Relaxed point defects in WN18 (P-3)

Each is one defect in a periodic cell, named by the atoms that it adds and removes. Nearby atoms may have rearranged, and its site needn't be the most stable one. Unless it was free, the lattice is the bulk crystal's, which may come from another functional.

Re in place of one W atom (N108ReW5, atomic moments summing to 0.9 μB), loosely relaxed in HSE06:
114
Lattice="9.2773 0 -7.2616 -4.6387 8.0344 -7.2616 4.6387 8.0344 7.2616" pbc="T T T"
N 5.596 6.41 -8.599
N 2.783 8.017 -8.6
N 5.559 9.649 -8.626
N 5.13 5.383 -8.476
N -0.27 6.878 -8.491
N 2.119 8.928 -8.472
N 6.678 9.776 -8.486
N 6.1 12.87 -8.498
N 4.603 4.3 -8.392
N 8.109 4.298 -8.382
N 1.435 9.919 -8.383
N 7.877 9.881 -8.386
W 0.013 10.693 -7.293
W 9.253 10.718 -7.288
Re 9.296 5.356 -7.197
N -1.43 6.141 -6.175
N 1.395 6.185 -6.194
N 4.673 11.772 -6.193
N 6.038 14.241 -6.183
N 8.793 2.673 -6.097
N 5.852 3.717 -6.077
N 9.316 3.762 -6.074
N 7.908 6.142 -6.077
N 2.596 6.271 -6.11
N -2.108 7.135 -6.083
N 7.22 7.134 -6.117
N 6.553 8.054 -6.062
N 0.295 9.136 -6.069
N 4.144 10.689 -6.12
N 7.773 11.249 -6.063
N 7.238 14.333 -6.094
N 8.325 1.639 -6.027
N 3.181 3.227 -6.047
N 3.718 6.391 -5.988
N -2.773 8.046 -5.952
N 9.538 9.176 -6.049
N 3.682 9.658 -6.008
N 1.21 11.692 -6.045
N 8.36 14.453 -5.965
N 5.49 0.949 -5.002
N 2.737 2.839 -4.998
N 5.756 4.291 -5.023
N 0.833 8.915 -5.016
N 10.1 9.002 -4.998
N -1.898 10.837 -5.007
N 7.302 10.873 -5.022
N 1.088 12.288 -5.007
N 10.356 12.303 -4.998
N 6.023 0.704 -4.025
N 2.275 2.506 -4.01
N 5.714 4.851 -4.032
N 1.331 8.654 -4.025
N 10.627 8.787 -4.011
N -2.355 10.496 -4.02
N 6.819 10.553 -4.04
N 1.022 12.871 -4.03
N 10.313 12.871 -4.011
N 8.242 3.195 -3.253
N 11.692 5.552 -3.253
N 7.003 13.576 -3.26
N 3.282 15.362 -3.255
N -0.961 3.292 -3.229
N 2.32 5.507 -3.214
N -1.302 7.214 -3.226
N 7.923 7.422 -3.24
N 3.532 11.205 -3.244
N 8.186 3.776 -2.275
N 11.209 5.221 -2.275
N 8.437 7.156 -2.258
N 3.503 11.774 -2.257
N 6.539 13.23 -2.278
N 3.806 15.118 -2.273
N -1.029 3.807 -2.214
N 1.902 5.205 -2.198
N -0.808 7.029 -2.215
N 0.927 1.633 -1.304
N 5.601 6.407 -1.284
N 2.74 8.016 -1.265
N 12.056 8.021 -1.316
N 5.557 9.677 -1.256
N 0.949 14.465 -1.297
N 2.051 1.742 -1.185
N 8.072 4.371 -1.234
N 5.143 5.375 -1.171
N 8.993 6.93 -1.214
N 2.081 8.936 -1.162
N 11.388 8.929 -1.189
N 3.42 12.359 -1.209
N 6.091 12.83 -1.235
N 0.487 13.436 -1.178
N 3.253 1.821 -1.105
N 4.619 4.29 -1.099
N 1.538 4.85 -1.102
N -0.298 6.917 -1.126
N 6.681 9.792 -1.148
N 1.411 9.938 -1.1
N 7.883 9.873 -1.081
N 10.705 9.92 -1.103
N -0.041 12.353 -1.098
W 9.276 5.376 0.003
W 9.288 10.719 -0.032
W 4.629 13.374 0.016
N 7.859 6.141 1.101
N 4.674 11.758 1.105
N 3.183 3.192 1.206
N 1.376 6.17 1.2
N 2.58 6.266 1.185
N 7.174 7.13 1.196
N 9.557 9.19 1.222
N 4.157 10.673 1.213
N 1.176 11.721 1.215
N 3.709 6.378 1.265
N 6.507 8.039 1.331
N 3.701 9.644 1.358

One W vacancy (N108W5), relaxed in r2SCAN+rVV10:
113
Lattice="9.2773 0 -7.2616 -4.6387 8.0344 -7.2616 9.2773 16.0688 -7.2616" pbc="T T T"
N 13.028 22.361 -20.541
N 14.92 20.832 -18.573
N 11.588 18.707 -18.526
N 11.639 21.641 -17.776
N 8.209 19.779 -16.819
N 11.178 21.312 -16.789
N 8.352 23.205 -16.764
N 7.724 16.245 -16.166
N 6.946 17.02 -15.88
N 10.27 17.823 -15.78
N 8.059 20.373 -15.782
N 9.847 13.417 -15.671
N 10.347 14.432 -15.747
N 16.055 17.049 -15.714
N 11.396 17.913 -15.684
N 15.43 18.083 -15.67
N 10.741 20.931 -15.733
N 9.273 12.356 -15.635
N 6.141 17.882 -15.64
N 12.597 17.977 -15.631
N 6.455 13.178 -15.193
W 9.221 10.731 -14.525
W 9.221 21.408 -14.52
N 6.551 14.336 -14.321
N 7.646 14.329 -13.724
N 15.337 14.236 -13.462
N 6.49 8.057 -13.398
N 12.518 14.207 -13.443
N 16.54 14.264 -13.392
N 11.909 15.247 -13.373
N 4.892 17.047 -13.352
N 14.266 17.261 -13.358
N 8.782 18.673 -13.376
N 9.288 19.766 -13.442
N 9.434 9.164 -13.283
N 7.788 11.334 -13.261
N 10.494 11.708 -13.318
N 11.31 16.203 -13.262
N 8.336 17.636 -13.263
N 5.879 19.599 -13.288
N 3.552 9.542 -13.159
N 4.402 10.228 -13.145
N 8.577 14.469 -13.101
N 4.255 13.262 -12.843
N 5.483 16.731 -12.356
N 2.756 18.929 -12.288
N 5.727 20.224 -12.271
N 10.004 8.958 -12.245
N 7.31 10.946 -12.227
N 10.449 12.229 -12.232
N 4.5 13.314 -11.777
N 6.023 16.384 -11.414
N 1.205 8.665 -11.252
N 10.528 8.703 -11.266
N 6.824 10.615 -11.252
N 10.462 12.744 -11.218
N 1.207 12.874 -11.228
N 7.829 7.431 -10.64
N 12.935 11.165 -10.533
N 12.468 15.438 -10.476
N 7.273 13.546 -10.437
N 3.192 15.648 -10.403
N 10.956 5.576 -10.251
N 3.426 10.913 -10.314
N 8.143 4.163 -9.701
N 8.017 6.767 -9.744
N 6.7 13.23 -9.506
N 3.762 15.285 -9.487
N 3.456 11.628 -9.429
N 11.047 5.479 -9.125
N 7.848 4.795 -8.67
N 8.315 6.176 -8.69
N 5.318 6.599 -8.718
N 10.202 14.368 -8.577
N 4.988 5.534 -8.509
N -0.358 6.909 -8.464
N 2.624 7.923 -8.451
N 5.591 9.702 -8.505
N -2.696 9.965 -8.452
N 3.422 12.383 -8.494
N 6.131 12.842 -8.519
N 4.389 14.96 -8.514
N 7.386 16.096 -8.529
N 4.597 4.406 -8.356
N 1.987 8.857 -8.371
N 6.721 9.73 -8.445
N 7.93 9.732 -8.421
N 9.287 12.227 -8.364
N 9.777 13.324 -8.446
N 1.338 9.871 -8.337
N -1.494 9.952 -8.332
W 4.715 2.777 -7.293
W 9.32 10.572 -7.31
W 4.653 13.401 -7.299
N -1.541 6.076 -6.19
N -2.173 7.107 -6.185
N 4.686 11.771 -6.188
N 3.216 3.296 -6.057
N 5.912 3.781 -6.052
N 1.281 6.202 -6.117
N 4.121 10.707 -6.127
N 7.811 11.163 -6.124
N 6.515 7.121 -5.978
N 3.621 9.694 -6.022
N 2.471 6.273 -5.939
N 6.451 8.211 -5.926
N 3.58 6.372 -5.724
N 5.428 0.936 -5.006
N 2.791 2.966 -4.981
N 5.85 4.313 -4.977
N 2.337 2.694 -3.972
N -0.96 3.46 -3.31
N 0.823 1.909 -1.358
